Relaxed structures from a DFT study of Mo(CO)6 adsorbed on Mo(110)

They can include metastable forms and reference structures, such as a clean host or a free molecule. Learned potentials proposed many of the starting structures, and made any amorphous part.

A slab (C6Mo101O6), relaxed in rev-vdW-DF2 with the first 50 atoms held:
113
Lattice="13.6343 0 0 -4.5448 12.8545 0 0 0 25" pbc="T T F"
Mo 0 0 6
Mo 2.727 0 6
Mo 5.454 0 6
Mo 8.181 0 6
Mo 10.907 0 6
Mo -0.909 2.571 6
Mo 1.818 2.571 6
Mo 4.545 2.571 6
Mo 7.272 2.571 6
Mo 9.998 2.571 6
Mo -1.818 5.142 6
Mo 0.909 5.142 6
Mo 3.636 5.142 6
Mo 6.363 5.142 6
Mo 9.089 5.142 6
Mo -2.727 7.713 6
Mo 0 7.713 6
Mo 2.727 7.713 6
Mo 5.454 7.713 6
Mo 8.181 7.713 6
Mo -3.636 10.284 6
Mo -0.909 10.284 6
Mo 1.818 10.284 6
Mo 4.545 10.284 6
Mo 7.272 10.284 6
Mo 0.909 1.286 8.226
Mo 3.636 1.286 8.226
Mo 6.363 1.286 8.226
Mo 9.089 1.286 8.226
Mo 11.816 1.286 8.226
Mo 0 3.856 8.226
Mo 2.727 3.856 8.226
Mo 5.454 3.856 8.226
Mo 8.181 3.856 8.226
Mo 10.907 3.856 8.226
Mo -0.909 6.427 8.226
Mo 1.818 6.427 8.226
Mo 4.545 6.427 8.226
Mo 7.272 6.427 8.226
Mo 9.999 6.427 8.226
Mo -1.818 8.998 8.226
Mo 0.909 8.998 8.226
Mo 3.636 8.998 8.226
Mo 6.363 8.998 8.226
Mo 9.089 8.998 8.226
Mo -2.727 11.569 8.226
Mo 0 11.569 8.226
Mo 2.727 11.569 8.226
Mo 5.454 11.569 8.226
Mo 8.181 11.569 8.226
Mo 1.785 2.546 10.42
Mo 12.725 2.556 10.445
Mo 9.095 5.14 10.448
Mo 3.648 5.181 10.42
Mo -2.716 7.705 10.444
Mo 2.74 7.718 10.446
Mo 5.477 7.749 10.42
Mo 8.191 7.714 10.45
Mo -3.633 10.274 10.45
Mo -0.906 10.279 10.448
Mo 9.064 12.821 10.42
Mo 5.442 0.013 10.464
Mo 8.169 0.008 10.463
Mo 10.895 0 10.456
Mo 4.55 2.567 10.479
Mo 7.255 2.577 10.464
Mo 10.001 2.572 10.464
Mo -1.795 5.115 10.471
Mo 0.915 5.138 10.536
Mo 6.365 5.143 10.47
Mo 0.033 7.7 10.471
Mo 1.818 10.281 10.463
Mo 4.54 10.295 10.456
Mo 7.269 10.285 10.462
Mo -1.818 12.851 10.47
Mo 2.807 3.799 12.543
Mo 0.855 1.231 12.577
Mo 6.318 1.317 12.613
Mo 9.083 1.295 12.587
Mo 11.838 1.288 12.584
Mo 10.916 3.837 12.58
Mo 8.169 3.858 12.597
Mo 9.97 6.416 12.589
Mo -1.012 6.5 12.646
Mo 4.578 6.497 12.576
Mo 7.339 6.454 12.568
Mo -1.817 9.028 12.59
Mo 0.93 8.995 12.581
Mo 3.64 8.979 12.584
Mo 6.365 9.013 12.571
Mo 9.087 9.001 12.587
Mo -2.729 11.496 12.567
Mo -0.004 11.578 12.597
Mo 2.716 11.572 12.587
Mo 5.437 11.581 12.596
Mo 8.167 11.562 12.571
Mo 3.63 1.198 12.718
Mo 5.533 3.893 12.717
Mo 0.023 3.828 12.825
Mo 1.852 6.415 12.826
C 1.68 2.68 14
C 3.477 5.245 14.001
O 2.071 1.42 14.324
O 4.797 5.289 14.321
C 0.154 5.659 14.253
O -0.814 6.353 14.74
Mo 1.765 4.532 15.094
C 3.194 3.556 16.211
C 0.34 3.707 16.332
C 1.994 6.153 16.344
O 3.991 3.018 16.839
O -0.446 3.224 17.015
O 2.134 7.059 17.035

A slab (C6Mo101O6), relaxed in rev-vdW-DF2 with the first 50 atoms held:
113
Lattice="13.6343 0 0 -4.5448 12.8545 0 0 0 25" pbc="T T F"
Mo 0 0 6
Mo 2.727 0 6
Mo 5.454 0 6
Mo 8.181 0 6
Mo 10.907 0 6
Mo -0.909 2.571 6
Mo 1.818 2.571 6
Mo 4.545 2.571 6
Mo 7.272 2.571 6
Mo 9.998 2.571 6
Mo -1.818 5.142 6
Mo 0.909 5.142 6
Mo 3.636 5.142 6
Mo 6.363 5.142 6
Mo 9.089 5.142 6
Mo -2.727 7.713 6
Mo 0 7.713 6
Mo 2.727 7.713 6
Mo 5.454 7.713 6
Mo 8.181 7.713 6
Mo -3.636 10.284 6
Mo -0.909 10.284 6
Mo 1.818 10.284 6
Mo 4.545 10.284 6
Mo 7.272 10.284 6
Mo 0.909 1.286 8.226
Mo 3.636 1.286 8.226
Mo 6.363 1.286 8.226
Mo 9.089 1.286 8.226
Mo 11.816 1.286 8.226
Mo 0 3.856 8.226
Mo 2.727 3.856 8.226
Mo 5.454 3.856 8.226
Mo 8.181 3.856 8.226
Mo 10.907 3.856 8.226
Mo -0.909 6.427 8.226
Mo 1.818 6.427 8.226
Mo 4.545 6.427 8.226
Mo 7.272 6.427 8.226
Mo 9.999 6.427 8.226
Mo -1.818 8.998 8.226
Mo 0.909 8.998 8.226
Mo 3.636 8.998 8.226
Mo 6.363 8.998 8.226
Mo 9.089 8.998 8.226
Mo -2.727 11.569 8.226
Mo 0 11.569 8.226
Mo 2.727 11.569 8.226
Mo 5.454 11.569 8.226
Mo 8.181 11.569 8.226
Mo -0.892 2.588 10.431
Mo 10.013 2.6 10.434
Mo 3.637 5.134 10.447
Mo 9.098 5.166 10.435
Mo 2.718 7.687 10.444
Mo 5.456 7.704 10.442
Mo 4.52 10.237 10.394
Mo -0.931 10.269 10.442
Mo 1.789 10.254 10.428
Mo 10.911 0.005 10.461
Mo 13.622 0.009 10.489
Mo 4.572 2.545 10.5
Mo 1.833 2.568 10.454
Mo 7.304 2.576 10.459
Mo 0.913 5.138 10.456
Mo 6.378 5.135 10.464
Mo -1.814 5.155 10.458
Mo -0.013 7.703 10.457
Mo 8.175 7.727 10.461
Mo 10.897 7.723 10.464
Mo 7.25 10.302 10.482
Mo 9.973 10.302 10.469
Mo 0.911 12.83 10.464
Mo 3.624 12.845 10.495
Mo -1.801 12.851 10.482
Mo 0.976 1.299 12.589
Mo 9.24 1.309 12.639
Mo 0.03 3.856 12.581
Mo 2.733 3.864 12.606
Mo 5.384 3.949 12.585
Mo 10.936 3.882 12.55
Mo -0.92 6.44 12.588
Mo 1.809 6.403 12.603
Mo 4.536 6.435 12.604
Mo 7.276 6.447 12.579
Mo 9.998 6.46 12.59
Mo 3.632 8.919 12.565
Mo -1.832 9.023 12.591
Mo 0.881 8.967 12.558
Mo 6.353 8.987 12.608
Mo 9.07 9.032 12.599
Mo 2.697 11.409 12.618
Mo 5.356 11.426 12.622
Mo -2.767 11.581 12.597
Mo 3.641 1.298 12.653
Mo 11.847 1.379 12.659
Mo 8.18 3.89 12.687
Mo -0.015 11.534 12.652
Mo 8.188 11.613 12.735
Mo 6.494 1.393 12.761
C 10.516 0.001 13.916
C 1.62 12.514 14.003
O 4.928 0.204 14.215
C 7.797 2.291 14.165
O 11.803 0.073 14.362
O 8.023 3.428 14.742
Mo 8.205 0.169 14.888
C 4.02 11.191 15.706
C 9.557 0.997 16.149
O 4.209 10.187 16.244
C 6.857 0.675 16.304
O 10.292 1.51 16.871
O 6.102 0.979 17.116

A slab (C6Mo101O6), relaxed in rev-vdW-DF2 with the first 50 atoms held:
113
Lattice="13.6343 0 0 -4.5448 12.8545 0 0 0 25" pbc="T T F"
Mo 0 0 6
Mo 2.727 0 6
Mo 5.454 0 6
Mo 8.181 0 6
Mo 10.907 0 6
Mo -0.909 2.571 6
Mo 1.818 2.571 6
Mo 4.545 2.571 6
Mo 7.272 2.571 6
Mo 9.998 2.571 6
Mo -1.818 5.142 6
Mo 0.909 5.142 6
Mo 3.636 5.142 6
Mo 6.363 5.142 6
Mo 9.089 5.142 6
Mo -2.727 7.713 6
Mo 0 7.713 6
Mo 2.727 7.713 6
Mo 5.454 7.713 6
Mo 8.181 7.713 6
Mo -3.636 10.284 6
Mo -0.909 10.284 6
Mo 1.818 10.284 6
Mo 4.545 10.284 6
Mo 7.272 10.284 6
Mo 0.909 1.286 8.226
Mo 3.636 1.286 8.226
Mo 6.363 1.286 8.226
Mo 9.089 1.286 8.226
Mo 11.816 1.286 8.226
Mo 0 3.856 8.226
Mo 2.727 3.856 8.226
Mo 5.454 3.856 8.226
Mo 8.181 3.856 8.226
Mo 10.907 3.856 8.226
Mo -0.909 6.427 8.226
Mo 1.818 6.427 8.226
Mo 4.545 6.427 8.226
Mo 7.272 6.427 8.226
Mo 9.999 6.427 8.226
Mo -1.818 8.998 8.226
Mo 0.909 8.998 8.226
Mo 3.636 8.998 8.226
Mo 6.363 8.998 8.226
Mo 9.089 8.998 8.226
Mo -2.727 11.569 8.226
Mo 0 11.569 8.226
Mo 2.727 11.569 8.226
Mo 5.454 11.569 8.226
Mo 8.181 11.569 8.226
Mo 2.743 0.023 10.43
Mo 5.474 0.029 10.423
Mo 1.837 2.591 10.43
Mo 5.431 7.705 10.448
Mo 8.169 7.668 10.441
Mo 10.868 7.674 10.421
Mo 4.532 10.285 10.445
Mo 7.236 10.252 10.401
Mo 0.017 0.003 10.467
Mo 8.197 0.003 10.46
Mo 10.03 2.547 10.473
Mo -0.888 2.555 10.485
Mo 4.559 2.59 10.451
Mo 7.289 2.573 10.465
Mo 6.36 5.139 10.464
Mo 9.094 5.108 10.456
Mo 11.805 5.139 10.465
Mo 0.903 5.15 10.454
Mo 3.629 5.154 10.463
Mo -0.027 7.736 10.488
Mo 2.698 7.726 10.468
Mo -3.636 10.29 10.463
Mo -0.911 10.297 10.461
Mo 1.799 10.29 10.483
Mo 6.39 12.842 10.483
Mo 3.659 1.316 12.559
Mo 6.385 1.299 12.579
Mo 9.135 1.289 12.603
Mo 8.195 3.839 12.591
Mo 10.946 3.817 12.609
Mo 0.022 3.884 12.58
Mo 2.725 3.868 12.58
Mo 5.463 3.865 12.595
Mo -0.896 6.418 12.59
Mo 4.516 6.425 12.597
Mo 7.244 6.406 12.557
Mo 1.811 6.465 12.604
Mo -1.916 8.892 12.644
Mo 3.603 9.015 12.607
Mo 6.301 8.987 12.56
Mo 8.982 8.992 12.576
Mo 8.127 11.461 12.623
Mo 2.773 11.602 12.57
Mo 5.456 11.557 12.605
Mo 0.025 11.66 12.622
Mo 0.975 1.305 12.656
Mo 11.859 1.297 12.741
Mo 10.025 6.371 12.712
Mo 0.919 9.038 12.729
Mo -2.638 11.649 12.699
C -1.264 10.377 13.938
C -4.282 12.402 13.952
C 9.954 8.175 14.251
O 0.039 10.398 14.338
O -0.16 0.776 14.381
O 9.92 7.012 14.765
Mo -3.342 10.279 14.926
C 8.534 10.067 15.927
C -2.793 11.811 16.148
C -2.319 9.11 16.196
O 7.56 9.912 16.524
O -2.464 12.663 16.845
O -1.722 8.441 16.917

A slab (C6Mo101O6), relaxed in rev-vdW-DF2 with the first 50 atoms held:
113
Lattice="13.6343 0 0 -4.5448 12.8545 0 0 0 25" pbc="T T F"
Mo 0 0 6
Mo 2.727 0 6
Mo 5.454 0 6
Mo 8.181 0 6
Mo 10.907 0 6
Mo -0.909 2.571 6
Mo 1.818 2.571 6
Mo 4.545 2.571 6
Mo 7.272 2.571 6
Mo 9.998 2.571 6
Mo -1.818 5.142 6
Mo 0.909 5.142 6
Mo 3.636 5.142 6
Mo 6.363 5.142 6
Mo 9.089 5.142 6
Mo -2.727 7.713 6
Mo 0 7.713 6
Mo 2.727 7.713 6
Mo 5.454 7.713 6
Mo 8.181 7.713 6
Mo -3.636 10.284 6
Mo -0.909 10.284 6
Mo 1.818 10.284 6
Mo 4.545 10.284 6
Mo 7.272 10.284 6
Mo 0.909 1.286 8.226
Mo 3.636 1.286 8.226
Mo 6.363 1.286 8.226
Mo 9.089 1.286 8.226
Mo 11.816 1.286 8.226
Mo 0 3.856 8.226
Mo 2.727 3.856 8.226
Mo 5.454 3.856 8.226
Mo 8.181 3.856 8.226
Mo 10.907 3.856 8.226
Mo -0.909 6.427 8.226
Mo 1.818 6.427 8.226
Mo 4.545 6.427 8.226
Mo 7.272 6.427 8.226
Mo 9.999 6.427 8.226
Mo -1.818 8.998 8.226
Mo 0.909 8.998 8.226
Mo 3.636 8.998 8.226
Mo 6.363 8.998 8.226
Mo 9.089 8.998 8.226
Mo -2.727 11.569 8.226
Mo 0 11.569 8.226
Mo 2.727 11.569 8.226
Mo 5.454 11.569 8.226
Mo 8.181 11.569 8.226
Mo 4.518 2.543 10.421
Mo 6.327 5.117 10.417
Mo -0.001 7.712 10.444
Mo 8.198 7.749 10.412
Mo -3.618 10.319 10.42
Mo 1.825 10.28 10.443
Mo 4.573 10.285 10.449
Mo 3.64 12.853 10.443
Mo 2.723 0.003 10.461
Mo 10.909 0.002 10.461
Mo 13.625 0.007 10.457
Mo 1.806 2.573 10.456
Mo 7.27 2.567 10.472
Mo 9.988 2.583 10.462
Mo 12.718 2.58 10.463
Mo 0.915 5.147 10.468
Mo 3.641 5.132 10.457
Mo 9.093 5.134 10.473
Mo 11.801 5.145 10.462
Mo -2.724 7.712 10.466
Mo 2.755 7.705 10.494
Mo 5.465 7.702 10.535
Mo -0.904 10.284 10.455
Mo 7.284 10.287 10.452
Mo 0.911 12.847 10.457
Mo 6.355 1.214 12.563
Mo 0.889 1.294 12.596
Mo 3.625 1.279 12.575
Mo 9.077 1.28 12.598
Mo 11.808 1.286 12.584
Mo -0.008 3.848 12.588
Mo 2.745 3.846 12.588
Mo 5.397 3.836 12.579
Mo 10.864 3.882 12.614
Mo -0.91 6.424 12.596
Mo 1.81 6.408 12.558
Mo 7.372 6.377 12.553
Mo -1.77 9.02 12.568
Mo 0.837 9.014 12.591
Mo 9.09 9.058 12.571
Mo 2.735 11.547 12.595
Mo 8.175 11.541 12.594
Mo -2.732 11.586 12.571
Mo -0.016 11.578 12.594
Mo 5.458 11.574 12.574
Mo 8.18 3.769 12.709
Mo 10.098 6.444 12.705
Mo 3.514 9.084 12.651
Mo 6.321 8.951 12.818
Mo 4.586 6.406 12.903
C 6.26 5.232 14.032
C 8.188 7.703 14.016
C 4.883 8.184 14.187
O 6.641 3.966 14.325
O 9.492 7.834 14.323
O 3.591 7.931 14.416
Mo 6.488 7.077 15.139
C 7.756 5.968 16.293
C 7.06 8.69 16.277
C 5.023 6.463 16.46
O 8.457 5.323 16.939
O 7.454 9.581 16.888
O 4.231 6.086 17.202
